Relaxed surfaces of BaPdZn (P63/mmc)

Miller indices refer to the conventional cell with roughly a = 4.5 Å, c = 9.2 Å. A slab's termination, or an adsorbate's site, needn't be the most stable one. Unless it was free, the lattice is the bulk crystal's, which may come from another functional.

A (10-12) slab (10 Ba, 10 Pd and 10 Zn atoms), relaxed in r2SCAN:
30
Lattice="4.4667 0 0 0 12.057 0 0 0 28.6566" pbc="T T F"
Zn 0 6.97 8.055
Pd 2.233 1.113 8.329
Ba 0 3.58 8.349
Ba 2.233 9.736 8.449
Zn 0 0.184 8.943
Pd 2.233 6.218 8.948
Zn 2.233 4.476 10.814
Pd 0 10.475 10.83
Ba 2.233 1.081 11.403
Ba 0 7.076 11.383
Pd 0 3.684 11.845
Zn 2.233 9.668 11.84
Zn 0 2.029 13.846
Pd 2.233 8.031 13.832
Ba 2.233 4.611 14.328
Ba 0 10.639 14.328
Pd 2.233 1.19 14.824
Zn 0 7.192 14.81
Pd 0 5.537 16.812
Zn 2.233 11.61 16.817
Ba 0 2.145 17.274
Ba 2.233 8.14 17.254
Zn 2.233 4.745 17.842
Pd 0 10.803 17.826
Pd 2.233 3.003 19.709
Zn 0 9.037 19.714
Ba 2.233 11.542 20.208
Ba 0 5.642 20.308
Pd 2.233 8.108 20.328
Zn 0 2.251 20.602

A (10-13) slab (20 Ba, 20 Pd and 20 Zn atoms), relaxed in r2SCAN:
60
Lattice="4.4667 0 0 0 29.6776 0 0 0 27.8536" pbc="T T F"
Ba 0 3.235 7.996
Zn 0 6.461 8.307
Zn 2.233 20.76 8.341
Pd 2.233 5.384 8.942
Ba 2.233 9.021 9.133
Pd 0 20.434 9.309
Ba 0 23.64 9.265
Pd 2.233 12.377 9.699
Pd 0 27.027 9.77
Zn 0 11.345 10.122
Ba 0 14.803 10.168
Zn 2.233 26.016 10.202
Ba 2.233 29.452 10.335
Zn 0 18.207 10.439
Zn 2.233 3.278 10.462
Pd 0 2.233 11.205
Pd 2.233 17.205 11.277
Ba 0 5.747 11.556
Pd 0 9.197 11.582
Ba 2.233 20.558 11.683
Pd 2.233 23.968 11.752
Zn 2.233 8.201 12.436
Zn 0 22.964 12.569
Ba 2.233 11.706 12.691
Zn 2.233 15.147 12.752
Ba 0 26.467 12.802
Zn 0 0.254 12.882
Pd 0 14.171 13.585
Pd 2.233 28.955 13.732
Ba 2.233 2.738 13.927
Ba 0 17.577 13.927
Pd 2.233 6.199 14.121
Pd 0 20.983 14.269
Zn 0 5.222 14.972
Ba 0 8.686 15.052
Zn 2.233 20.006 15.101
Ba 2.233 23.447 15.163
Zn 0 12.189 15.284
Zn 2.233 26.952 15.418
Pd 2.233 11.186 16.102
Ba 2.233 14.595 16.171
Pd 0 25.957 16.271
Ba 0 29.406 16.298
Pd 0 3.243 16.649
Pd 2.233 17.948 16.577
Zn 2.233 2.197 17.392
Zn 0 16.947 17.415
Ba 2.233 5.701 17.518
Zn 2.233 9.137 17.652
Ba 0 20.35 17.685
Zn 0 23.808 17.732
Pd 0 8.127 18.083
Pd 2.233 22.776 18.155
Pd 0 14.72 18.544
Ba 0 11.513 18.589
Ba 2.233 26.132 18.72
Pd 2.233 0.092 18.911
Zn 2.233 14.393 19.513
Zn 0 28.692 19.547
Ba 0 2.24 19.857

A (11-24) slab (14 Ba, 14 Pd and 14 Zn atoms), relaxed in r2SCAN:
42
Lattice="7.7366 0 0 0 12.8578 0 0 0 25.4376" pbc="T T F"
Ba 0.019 0.141 7.948
Ba 7.718 6.57 7.948
Zn 1.356 3.241 8.073
Zn 6.381 9.67 8.073
Pd 6.624 3.32 8.254
Pd 1.112 9.749 8.254
Zn 5.106 1.7 9.444
Zn 2.631 8.129 9.444
Ba 3.962 4.928 9.511
Ba 3.775 11.357 9.511
Pd 2.55 1.645 9.609
Pd 5.187 8.073 9.609
Pd 6.389 0.085 11.009
Pd 1.348 6.514 11.009
Zn 1.231 0.074 11.114
Ba 0.009 3.313 11.119
Zn 6.505 6.503 11.114
Ba 7.728 9.742 11.119
Ba 3.868 1.774 12.719
Zn 2.577 4.988 12.719
Pd 5.154 4.988 12.719
Ba 3.868 8.203 12.719
Pd 2.583 11.417 12.719
Zn 5.159 11.417 12.719
Ba 7.728 0.235 14.318
Zn 6.505 3.474 14.324
Ba 0.009 6.664 14.318
Zn 1.231 9.903 14.324
Pd 1.348 3.462 14.428
Pd 6.389 9.891 14.428
Pd 5.187 1.903 15.829
Pd 2.55 8.332 15.829
Ba 3.962 5.048 15.927
Ba 3.775 11.477 15.927
Zn 2.631 1.847 15.993
Zn 5.106 8.276 15.993
Pd 1.112 0.227 17.183
Pd 6.624 6.656 17.183
Zn 6.381 0.307 17.365
Zn 1.356 6.736 17.365
Ba 7.718 3.407 17.489
Ba 0.019 9.836 17.489

A (0001) slab (8 Ba, 8 Pd and 8 Zn atoms), relaxed in r2SCAN:
24
Lattice="4.4667 0 0 0 7.7366 0 0 0 34.2951" pbc="T T F"
Ba 0 0.148 8.271
Zn 0 5.07 10.05
Pd 2.233 6.5 10.148
Zn 2.233 1.359 10.327
Pd 0 2.552 10.43
Ba 2.233 3.914 12.524
Ba 0 7.695 12.537
Zn 0 2.576 14.81
Pd 2.233 1.289 14.855
Pd 0 5.154 14.867
Zn 2.233 6.448 14.876
Ba 2.233 3.848 17.133
Ba 0 0.02 17.162
Pd 0 2.579 19.44
Zn 0 5.157 19.419
Pd 2.233 6.451 19.428
Zn 2.233 1.292 19.485
Ba 2.233 3.91 21.758
Ba 0 7.691 21.771
Pd 2.233 1.316 23.865
Zn 0 2.51 23.968
Pd 0 5.105 24.147
Zn 2.233 6.535 24.245
Ba 2.233 3.72 26.024
